Relaxed surfaces of MgNiB2O6 (R-3)

Miller indices refer to the conventional cell with roughly a = 4.5 Å, c = 14.2 Å. A slab's termination, or an adsorbate's site, needn't be the most stable one. Unless it was free, the lattice is the bulk crystal's, which may come from another functional.

A (10-14) slab (8 B, 4 Mg, 4 Ni and 24 O atoms), relaxed in r2SCAN+U:
40
Lattice="4.5296 0 0 0 7.0952 0 0 0 24.0734" pbc="T T F"
O 0.637 6.412 7.2
O 3.722 2.812 7.378
B 0.069 0.273 7.909
O 3.187 0.353 7.95
O 1.364 3.617 7.964
Ni 2.306 1.978 8.145
B 4.523 3.625 8.123
Mg 2.186 5.55 8.103
O 0.757 1.132 8.769
O 3.897 4.56 8.941
O 2.889 2.248 9.848
O 1.504 5.709 10.031
B 2.243 3.212 10.603
Mg 0.027 1.289 10.687
O 0.882 3.214 10.675
Ni 4.516 4.857 10.696
O 3.625 6.507 10.715
B 2.257 6.52 10.844
O 3.011 3.992 11.42
O 1.653 0.38 11.617
O 0.612 5.136 12.457
O 3.783 1.524 12.653
B 0.007 6.091 13.23
Ni 2.279 0.659 13.377
O 1.383 2.302 13.398
Mg 2.238 4.226 13.386
O 3.169 6.104 13.358
B 0.021 2.304 13.471
O 0.761 6.901 14.042
O 3.905 3.267 14.226
O 2.898 0.955 15.132
O 1.507 4.383 15.304
Ni 4.488 3.538 15.929
B 2.271 1.891 15.95
Mg 0.079 7.06 15.97
O 0.901 1.899 16.11
O 3.607 5.162 16.124
B 2.196 5.243 16.165
O 3.073 2.704 16.695
O 1.628 6.199 16.873

A (2-1-16) slab (14 B, 7 Mg, 7 Ni and 42 O atoms), relaxed in r2SCAN+U:
70
Lattice="7.0952 0 0 -2.8917 7.2931 0 0 0 25.614" pbc="T T F"
O 5.76 3.178 7.07
O -1.487 4.654 7.178
O 0.58 0.857 7.43
B 1.762 0.47 7.886
Mg 3.922 2.833 7.925
O 2.442 4.017 7.895
O 3.001 1.031 7.997
Ni 0.014 2.569 8.218
O 1.522 6.137 8.276
B -0.891 5.072 8.351
B 2.389 5.116 8.63
O -1.062 6.458 8.706
O -0.29 4.178 9.142
Ni 0.71 7.249 9.472
O 0.849 1.734 9.611
Mg 4.095 7.245 9.63
O 5.201 0.891 9.708
O 3.292 5.422 9.683
O 4.369 3.068 9.925
B 1.896 2.101 10.374
B 5.17 2.083 10.433
O 2.764 1.123 10.769
O 1.925 3.406 10.803
O 0.967 6.071 10.888
Ni 3.546 4.237 11.128
Mg 0.007 4.218 11.157
O 6.084 2.352 11.413
O -1.881 5.068 11.466
O -2.687 7.27 11.638
B 1.888 6.36 11.862
B -1.867 6.275 12.117
O 2.692 5.368 12.358
O 4.798 0.306 12.457
O 3.803 3.03 12.558
Mg 2.892 1.147 12.807
Ni 6.439 1.147 12.807
O -0.911 6.556 13.056
O 0.985 1.987 13.157
O 0.2 4.218 13.256
B 4.759 3.311 13.497
B 1.003 3.227 13.752
O 5.579 2.316 13.976
O 4.773 4.518 14.148
O 3.903 7.234 14.201
Ni -0.654 5.349 14.486
Mg 2.884 5.368 14.457
O 1.925 3.515 14.726
O 3.02 1.17 14.845
O 0.967 6.181 14.811
B 0.613 0.211 15.181
B 3.887 0.192 15.24
O -1.477 6.518 15.689
O 0.582 1.402 15.906
O -0.4 4.164 15.931
O 4.935 0.559 16.003
Mg 5.892 2.341 15.984
Ni 2.182 2.338 16.142
O 3.182 5.408 16.472
O 3.954 3.128 16.908
B 0.503 4.47 16.984
O 1.369 3.449 17.338
B 3.783 4.514 17.263
Ni 2.877 7.018 17.396
O 2.782 1.262 17.617
B 4.021 1.823 17.728
O 0.45 5.57 17.719
Mg -1.03 6.754 17.689
O 5.204 1.436 18.184
O 4.378 4.932 18.436
O 4.227 6.408 18.544

A (11-23) slab (24 B, 12 Mg, 12 Ni and 72 O atoms), relaxed in r2SCAN+U:
120
Lattice="7.8455 0 0 -2.6152 10.6047 0 0 0 26.6068" pbc="T T F"
O 1.236 0.862 6.858
O 0.189 6.324 6.921
O 2.431 0.659 7.298
O 5.875 1.5 7.335
O 1.514 5.961 7.412
O 3.547 7.032 7.379
Ni -1.183 5.387 7.674
O 5.864 7.085 7.677
B 2.258 7.203 7.704
Mg -0.135 1.899 8.065
Mg -0.299 7.898 8.177
B 4.631 7.344 8.257
O 1.676 8.223 8.347
B 5.357 1.244 8.528
O 5.326 4.326 8.596
O -0.319 3.85 8.655
O 3.011 4.275 8.847
B 4.128 4.982 8.939
O -1.288 9.495 8.855
Ni 2.598 0.199 9.037
O 4.412 8.58 9.033
O 4.094 1.346 9.064
Ni 1.508 5.287 9.25
O 6.454 1.024 9.399
O 4.331 6.265 9.448
O 1.369 1.572 9.451
B 6.489 4.23 9.459
O 0.11 6.462 9.591
B 5.38 9.412 9.561
Mg 2.697 8.29 10.234
Mg 3.747 2.824 10.313
B 1.217 1.82 10.788
O 6.401 4.594 10.76
B -0.041 7.006 10.822
O 5.213 10.006 10.793
O 0.203 10.05 10.869
O 1.493 4.689 11.027
O 2.53 10.098 11.062
Ni 6.523 0.729 11.197
O -1.307 7.349 11.245
O -0.002 2.062 11.334
O 3.841 4.691 11.309
Ni 5.158 6.018 11.254
O 2.384 2.025 11.48
O 1.12 7.412 11.455
O 5.261 2.096 11.558
O 3.945 7.375 11.628
B 1.289 10.403 11.605
B 2.578 5.062 11.761
Mg -0.052 3.916 12.234
Mg -1.294 9.208 12.227
B 5.186 2.588 12.84
O 3.82 0.282 12.899
B 3.93 7.96 12.877
O 2.507 5.636 12.997
O 6.654 0.351 13.082
O 5.406 5.69 13.087
O -0.099 5.82 13.149
O 1.186 0.417 13.183
Ni 2.578 1.654 13.284
Ni 1.304 7.055 13.286
O 3.981 2.889 13.421
O 2.696 8.292 13.387
O 6.322 3.018 13.484
O 5.073 8.358 13.487
O 1.375 3.073 13.574
B -0.049 0.749 13.693
B -1.304 6.121 13.731
O 0.061 8.427 13.67
Mg 3.934 4.793 14.337
Mg 2.56 10.106 14.342
B 1.304 3.648 14.809
O -0.064 1.333 14.942
O -1.379 6.614 15.012
B -0.023 8.911 14.965
O 2.762 1.297 15.115
O 1.497 6.684 15.09
O 3.884 6.647 15.235
O 5.189 1.36 15.325
Ni 6.569 2.691 15.317
O 0.041 4.018 15.262
Ni 5.204 7.98 15.372
O 2.389 4.02 15.543
O -1.264 9.216 15.508
B 3.922 1.702 15.748
O 1.063 9.263 15.701
O 5.328 4.115 15.812
B 2.664 6.889 15.781
O 3.898 9.308 15.776
Mg 1.185 0.419 16.336
Mg 0.135 5.885 16.258
O 3.772 2.248 16.979
B 3.731 9.902 17.008
O -0.449 2.442 17.122
B 5.239 4.477 17.113
O 2.512 7.137 17.119
O 5.272 7.687 17.17
Ni 2.374 3.422 17.32
O 7.315 0.128 17.538
O -0.214 7.364 17.507
Ni 1.283 8.509 17.532
B -0.245 3.725 17.632
O 0.871 4.433 17.723
O 2.554 9.819 17.714
O 4.202 4.859 17.916
O 6.402 4.381 17.977
B -1.477 7.467 18.042
O 2.206 0.485 18.223
B 7.095 1.363 18.314
Mg 4.181 0.811 18.393
Mg 4.017 6.81 18.504
B 1.623 1.506 18.866
O 5.863 1.623 18.894
Ni 5.065 3.321 18.897
O 0.335 1.676 19.191
O 2.367 2.747 19.158
O 5.851 7.21 19.235
O 1.451 8.05 19.272
O 3.692 2.385 19.65
O 2.646 7.847 19.711

A (10-11) slab (12 B, 6 Mg, 6 Ni and 36 O atoms), relaxed in r2SCAN+U with the first 26 atoms held:
60
Lattice="5.4612 0 0 -1.7043 8.2435 0 0 0 25.6735" pbc="T T F"
O 3.72 2.606 10.682
O 0.138 6.728 10.682
Mg 1.878 1.633 10.945
Mg 3.757 5.755 10.945
O 0.037 0.66 11.207
O 1.915 4.781 11.207
B 4.33 3.004 11.847
B 0.747 7.126 11.847
O 2.978 0.148 11.942
O -0.605 4.27 11.942
O 1.404 2.677 12.703
O 3.283 6.799 12.703
Ni 4.609 0.388 12.837
Ni 1.026 4.51 12.837
O 4.231 2.221 12.97
O 0.648 6.343 12.97
O 0.779 0.629 13.732
O 2.658 4.751 13.732
B 1.305 1.894 13.827
B 3.184 6.016 13.827
O 3.72 0.117 14.467
O 0.138 4.239 14.467
Mg 3.757 3.266 14.729
Mg 0.174 7.387 14.729
O 1.915 2.293 14.991
O 3.793 6.414 14.991
O 4.688 2.712 7.238
O -0.645 6.004 7.279
O 1.69 7.905 7.493
O 3.421 2.344 7.687
Mg 3.042 6.542 7.792
B 3.394 0.828 8.261
B -0.287 5.262 8.299
O 1.081 5.255 8.853
O 4.767 1.015 8.968
Ni 0.765 7.225 9.05
Ni 4.601 2.837 9.082
O 4.219 4.633 9.096
O 2.306 0.794 9.157
O 3.126 7.098 9.712
O 0.814 3.133 9.882
B 5.026 0.138 10.041
B 1.253 4.4 10.047
B 4.192 0.638 15.633
B 0.8 4.62 15.627
O 1.238 5.887 15.791
O 4.388 1.923 15.961
O -0.253 8.226 16.517
Ni 1.287 1.795 16.624
O 3.294 4.388 16.578
Ni 2.913 6.183 16.591
O 2.747 8.005 16.705
O 0.972 3.765 16.821
B 2.34 3.758 17.375
B -1.341 8.192 17.413
Mg 4.472 2.478 17.881
O -1.368 6.676 17.987
O 0.362 1.115 18.181
O 2.698 3.016 18.394
O 2.825 6.308 18.435
